Relaxed surfaces of GeCB31N31 (R3m)

Miller indices refer to the conventional cell with roughly a = 10.3 Å, c = 12.6 Å. A slab's termination, or an adsorbate's site, needn't be the most stable one. Unless it was free, the lattice is the bulk crystal's, which may come from another functional.

A (01-12) slab (62 B, 2 C, 2 Ge and 62 N atoms), relaxed in r2SCAN with the first 64 atoms held:
128
Lattice="7.2911 0 0 0 10.3098 0 0 0 22.9788" pbc="T T F"
B 3.651 0 9.549
B 0.002 2.576 9.535
B 3.651 2.576 9.543
N 2.755 3.857 9.525
N 6.381 3.867 9.537
B 0.014 5.155 9.481
B 3.654 5.155 9.532
N 6.381 6.443 9.537
N 2.755 6.453 9.525
B 0.002 7.734 9.535
B 3.651 7.734 9.543
B 0.017 0 9.593
N 2.769 1.31 9.562
N 6.369 1.3 9.55
N 2.769 9 9.562
N 6.369 9.01 9.55
N 1.016 5.155 10.664
N 4.562 0 10.831
B 1.834 1.285 10.835
B 5.466 1.285 10.825
N 0.916 2.576 10.826
N 4.546 2.566 10.818
B 1.87 3.844 10.794
B 5.431 3.829 10.807
N 4.56 5.155 10.825
B 1.87 6.466 10.794
B 5.431 6.48 10.807
N 0.916 7.734 10.826
N 4.546 7.744 10.818
B 1.834 9.025 10.835
B 5.466 9.025 10.825
N 0.917 0 10.873
B 0.009 0 12.12
B 3.65 0 12.116
N 2.741 1.288 12.119
N 6.381 1.265 12.118
B 7.287 2.519 12.119
B 3.646 2.573 12.113
N 6.268 3.713 12.106
N 2.755 3.856 12.107
Ge 0.024 5.155 12.145
B 3.646 5.155 12.115
N 2.755 6.454 12.107
N 6.268 6.597 12.106
B 3.646 7.737 12.113
B 7.287 7.791 12.119
N 2.741 9.022 12.119
N 6.381 9.045 12.118
N 0.918 0 13.384
N 4.562 0 13.406
B 1.829 1.288 13.399
B 5.468 1.282 13.406
N 0.916 2.556 13.407
N 4.546 2.563 13.416
B 1.866 3.849 13.443
B 5.434 3.83 13.431
N 4.559 5.155 13.406
B 1.866 6.461 13.443
B 5.434 6.48 13.431
N 4.546 7.747 13.416
N 0.916 7.754 13.407
B 1.829 9.022 13.399
B 5.468 9.028 13.406
C 1.036 5.155 13.575
Ge 7.255 0 6.859
N 6.287 1.486 6.889
N 6.287 8.824 6.889
N 2.839 1.302 6.966
N 2.817 3.868 6.98
N 6.43 3.914 7.004
N 2.817 6.442 6.98
N 6.43 6.395 7.004
N 2.839 9.008 6.966
B 3.467 0 7.198
B 3.484 2.583 7.194
B 7.085 2.662 7.193
B 3.47 5.155 7.195
B 7.115 5.155 7.202
B 7.085 7.648 7.193
B 3.484 7.727 7.194
N 4.592 0 8.22
B 1.866 1.31 8.235
B 5.449 1.312 8.225
N 0.933 2.597 8.207
N 4.572 2.589 8.247
B 1.829 3.867 8.185
B 5.453 3.877 8.216
N 0.954 5.155 8.18
N 4.576 5.155 8.233
B 1.829 6.443 8.185
B 5.453 6.433 8.216
N 0.933 7.713 8.207
N 4.572 7.721 8.247
B 1.866 9 8.235
B 5.449 8.998 8.225
C 1.051 0 8.323
B 7.289 0 14.732
N 2.758 1.282 14.727
N 6.405 1.285 14.712
B -0.001 2.573 14.748
N 6.401 3.856 14.739
N 6.401 6.454 14.739
B -0.001 7.736 14.748
N 2.758 9.028 14.727
N 6.405 9.025 14.712
B 3.64 0 14.751
B 3.646 2.563 14.776
N 2.795 3.843 14.767
B 0.024 5.155 14.801
B 3.65 5.155 14.779
N 2.795 6.467 14.767
B 3.646 7.747 14.776
B 1.633 1.287 15.74
B 5.297 1.283 15.746
B 1.633 9.023 15.74
B 5.297 9.027 15.746
B 1.657 3.869 15.784
B 5.293 3.857 15.762
B 1.657 6.441 15.784
B 5.293 6.453 15.762
N 0.969 0 15.937
N 4.631 0 15.946
N 0.979 2.574 15.948
N 0.979 7.736 15.948
N 4.639 2.563 15.969
N 4.643 5.155 15.968
N 4.639 7.747 15.969
N 1.015 5.155 16.06

A (01-12) slab (62 B, 2 C, 2 Ge and 62 N atoms), relaxed in r2SCAN with the first 64 atoms held:
128
Lattice="7.2911 0 0 0 10.3098 0 0 0 23.1411" pbc="T T F"
N 0.918 0 9.67
N 4.562 0 9.692
B 1.829 1.288 9.684
B 5.468 1.282 9.691
N 0.916 2.556 9.693
N 4.546 2.563 9.702
B 1.866 3.849 9.729
B 5.434 3.83 9.717
N 4.559 5.155 9.692
B 1.866 6.461 9.729
B 5.434 6.48 9.717
N 4.546 7.747 9.702
N 0.916 7.754 9.693
B 1.829 9.022 9.684
B 5.468 9.028 9.691
C 1.036 5.155 9.861
B 0.016 0 10.923
B 3.655 0 10.974
N 2.757 1.298 10.967
N 6.383 1.288 10.979
B 0.004 2.579 10.978
B 3.653 2.579 10.985
N 2.771 3.845 11.004
N 6.371 3.855 10.992
B 0.019 5.155 11.035
B 3.653 5.155 10.992
N 2.771 6.465 11.004
N 6.371 6.455 10.992
B 0.004 7.731 10.978
B 3.653 7.731 10.985
N 2.757 9.012 10.967
N 6.383 9.022 10.979
N 1.018 0 12.106
B 1.872 1.311 12.236
B 5.433 1.325 12.249
B 1.872 8.999 12.236
B 5.433 8.984 12.249
N 4.562 0 12.267
N 0.918 2.579 12.268
N 4.547 2.589 12.26
B 1.836 3.87 12.277
B 5.468 3.87 12.268
N 0.919 5.155 12.315
N 4.564 5.155 12.273
B 1.836 6.44 12.277
B 5.468 6.44 12.268
N 0.918 7.731 12.268
N 4.547 7.721 12.26
N 2.756 1.299 13.549
N 6.27 1.442 13.548
N 6.27 8.868 13.548
N 2.756 9.011 13.549
Ge 0.026 0 13.587
B 3.648 0 13.558
B 3.647 2.582 13.555
B 7.289 2.636 13.562
N 2.743 3.867 13.561
N 6.383 3.89 13.56
B 0.011 5.155 13.562
B 3.651 5.155 13.558
N 2.743 6.443 13.561
N 6.383 6.42 13.56
B 3.647 7.727 13.555
B 7.289 7.674 13.562
N 1.229 5.155 6.86
N 0.991 0 7.133
N 4.608 0 7.143
N 4.569 2.539 7.105
N 1.008 2.578 7.139
N 4.625 5.155 7.13
N 1.008 7.731 7.139
N 4.569 7.771 7.105
B 1.656 1.282 7.349
B 5.269 1.275 7.339
B 1.766 3.835 7.281
B 5.214 3.818 7.313
B 1.766 6.475 7.281
B 5.214 6.491 7.313
B 1.656 9.028 7.349
B 5.269 9.035 7.339
B 0 0 8.337
N 6.301 3.714 8.34
Ge 0.075 5.155 8.31
N 6.301 6.595 8.34
B 3.64 0 8.364
N 2.76 1.281 8.38
N 6.402 1.266 8.355
B 7.29 2.522 8.351
B 3.64 2.559 8.367
N 2.795 3.851 8.375
B 3.657 5.155 8.375
N 2.795 6.458 8.375
B 3.64 7.751 8.367
B 7.29 7.788 8.351
N 2.76 9.029 8.38
N 6.402 9.044 8.355
N 4.571 0 14.862
B 5.411 1.327 14.931
N 0.936 2.596 14.899
N 4.559 2.607 14.869
B 1.818 3.875 14.915
B 5.454 3.879 14.897
N 0.936 5.155 14.889
N 4.574 5.155 14.87
B 1.818 6.435 14.915
B 5.454 6.431 14.897
N 0.936 7.714 14.899
N 4.559 7.703 14.869
B 5.411 8.982 14.931
B 1.86 1.316 14.987
B 1.86 8.993 14.987
C 1.045 0 15.123
B 3.483 0 15.933
B 3.482 2.603 15.924
B 7.084 2.583 15.905
B 3.456 5.155 15.903
B 7.101 5.155 15.898
B 3.482 7.707 15.924
B 7.084 7.727 15.905
B 7.081 0 15.999
N 6.384 1.309 16.105
N 2.797 3.878 16.117
N 6.43 3.874 16.099
N 2.797 6.431 16.117
N 6.43 6.436 16.099
N 6.384 9.001 16.105
N 2.882 1.319 16.176
N 2.882 8.991 16.176

A (11-20) slab (62 B, 2 C, 2 Ge and 62 N atoms), relaxed in r2SCAN with the first 64 atoms held:
128
Lattice="7.2911 0 0 0.0038 10.3125 0 0 0 22.9452" pbc="T T F"
B 7.282 0.001 9.469
N 0.911 1.288 9.506
N 4.54 1.298 9.513
B 3.647 2.581 9.529
B 7.29 2.573 9.529
N 0.912 3.864 9.529
N 4.542 3.856 9.539
B 3.642 5.151 9.532
N 0.912 6.445 9.549
N 4.542 6.454 9.542
B 3.649 7.737 9.526
B 7.292 7.729 9.526
N 0.914 9.02 9.526
N 4.544 9.012 9.516
B 3.644 10.307 9.523
B 7.283 5.157 9.586
N 6.267 10.3 10.663
B 1.86 1.324 10.799
B 5.428 1.312 10.78
N 2.765 2.6 10.795
N 6.365 2.588 10.805
B 1.831 3.872 10.82
B 5.462 3.863 10.82
N 2.737 5.157 10.817
N 6.377 5.156 10.84
B 1.825 6.436 10.817
B 5.465 6.443 10.823
N 2.754 7.719 10.807
N 6.379 7.731 10.817
B 1.868 8.988 10.794
B 5.429 9.001 10.779
N 2.753 10.3 10.806
Ge 0.019 0.026 12.105
N 4.554 1.288 12.105
C 1.03 1.457 12.105
B 0.014 2.63 12.105
B 3.647 2.587 12.105
N 0.913 3.91 12.105
N 4.558 3.869 12.105
B 0.005 5.157 12.105
B 3.646 5.154 12.105
N 0.914 6.422 12.105
N 4.558 6.443 12.105
B 0.013 7.675 12.105
B 3.652 7.726 12.105
N 1.014 8.858 12.105
N 4.558 9.019 12.105
B 3.645 10.309 12.105
B 1.86 1.324 13.411
B 5.428 1.312 13.43
N 2.765 2.6 13.415
N 6.365 2.588 13.405
B 1.831 3.872 13.39
B 5.462 3.863 13.39
N 2.737 5.157 13.393
N 6.377 5.156 13.37
B 1.825 6.436 13.393
B 5.465 6.443 13.387
N 2.754 7.719 13.403
N 6.379 7.731 13.393
B 1.868 8.988 13.416
B 5.429 9.001 13.43
N 2.753 10.3 13.404
N 6.267 10.3 13.547
Ge 0.228 4.897 5.762
N 0.97 3.653 6.906
N 0.863 1.182 6.964
N 4.482 1.285 6.979
N 4.509 3.871 7.002
N 4.491 6.438 7.01
N 0.82 8.972 6.974
N 4.477 9.01 6.988
C 0.617 6.342 7.071
B 0.237 2.458 7.161
B 3.831 2.577 7.208
B 3.836 5.15 7.22
B 3.82 7.717 7.204
B 0.071 7.752 7.213
B 0.173 10.257 7.17
B 3.825 10.305 7.188
B 1.833 1.262 8.191
B 5.474 1.299 8.171
N 2.716 2.56 8.221
N 6.39 2.572 8.189
B 1.797 3.846 8.181
B 5.546 3.899 8.151
N 2.693 5.134 8.209
B 1.775 6.386 8.229
B 5.476 6.447 8.235
N 2.68 7.704 8.195
B 1.819 8.994 8.18
B 5.45 9.03 8.199
N 2.709 10.287 8.208
N 6.345 10.304 8.176
N 6.396 5.244 8.289
N 6.318 7.76 8.264
N 4.514 1.3 14.738
B 3.648 2.597 14.745
B 7.285 2.579 14.736
N 0.882 3.866 14.703
N 4.536 3.878 14.719
B 3.651 5.155 14.733
B 7.292 5.152 14.714
N 0.885 6.443 14.7
N 4.537 6.439 14.714
B 0.002 7.728 14.735
N 0.881 9.02 14.721
N 4.519 9.002 14.74
B 3.644 10.306 14.746
B 7.277 0.002 14.817
N 0.867 1.289 14.753
B 3.651 7.717 14.75
B 1.995 1.294 15.742
B 1.995 3.868 15.727
B 5.652 3.872 15.733
B 1.997 6.438 15.728
B 5.658 6.438 15.729
B 2.006 9.019 15.742
B 5.632 1.296 15.769
B 5.64 9.013 15.766
N 2.655 2.585 15.942
N 2.659 5.155 15.931
N 6.323 5.156 15.929
N 2.657 7.724 15.942
N 6.316 7.728 15.941
N 2.66 10.309 15.944
N 6.301 2.583 15.952
N 6.286 10.308 16.008
